Relaxed point defects in Zn16GaGe15N32 (P1)

Each is one defect in a periodic cell, named by the atoms that it adds and removes. Nearby atoms may have rearranged, and its site needn't be the most stable one. Unless it was free, the lattice is the bulk crystal's, which may come from another functional.

One N vacancy (GaGe15N31Zn16), relaxed in r2SCAN:
63
Lattice="-5.4483 1.7231 -8.0777 5.4489 -8.2603 0.0022 -5.4497 -8.2611 0.0037" pbc="T T T"
Zn -5.901 -11.262 -7.587
Zn -7.709 -7.174 -7.582
Zn -2.265 -7.162 -7.558
Zn -5.9 -3.01 -7.553
N -5.091 -13.068 -7.064
N -8.53 -8.946 -7.062
N -3.098 -8.937 -7.072
N -5.092 -4.807 -7.05
Zn -3.177 -12.544 -6.552
Zn -5.003 -8.417 -6.586
Zn -4.99 -0.157 -6.564
Zn -3.18 -4.263 -6.541
N -5.975 -10.075 -5.922
N -0.556 -10.033 -5.925
N -7.649 -5.975 -5.926
N -2.194 -5.954 -5.917
Ge -2.312 -9.654 -5.554
Ge -5.878 -5.539 -5.526
Ge -0.421 -5.518 -5.545
Ge -2.303 -1.41 -5.545
N -3.261 -11.176 -5.038
N -4.917 -7.071 -5.042
N 0.528 -7.057 -5.025
N -3.204 -2.919 -5.002
Ga -5.035 -2.704 -4.597
Ge -3.148 -15.028 -4.53
Ge -5.031 -10.9 -4.542
Ge -3.152 -6.77 -4.536
N -2.358 -8.412 -4.15
N -0.347 -4.281 -4.156
N -5.848 -4.337 -4.129
N -2.393 -0.159 -4.146
Zn -2.266 -12.148 -3.53
Zn -5.902 -8.018 -3.531
Zn -0.501 -7.955 -3.543
Zn -2.259 -3.898 -3.53
N -3.098 -13.94 -3.02
N -5.094 -9.805 -3.03
N -3.082 -5.68 -3.026
Zn -3.185 -9.281 -2.512
Zn 2.356 -9.251 -2.481
Zn -4.998 -5.136 -2.515
Zn 0.462 -5.133 -2.509
N -2.163 -10.926 -1.899
N -5.988 -6.821 -1.878
N -0.532 -6.823 -1.878
N -2.195 -2.68 -1.88
Ge -0.343 -10.434 -1.646
Ge -2.315 -6.39 -1.5
Ge 3.143 -6.378 -1.505
Ge -0.408 -2.256 -1.504
N 0.534 -12.009 -1.019
N -3.264 -7.911 -0.993
N 2.183 -7.909 -0.993
N 0.548 -3.773 -0.994
Ge 2.296 -11.761 -0.496
Ge -3.112 -11.745 -0.508
Ge -5.035 -7.63 -0.496
Ge 0.412 -7.629 -0.476
N -0.361 -9.267 -0.137
N -2.358 -5.136 -0.122
N 3.087 -5.136 -0.12
N -0.363 -1.005 -0.123
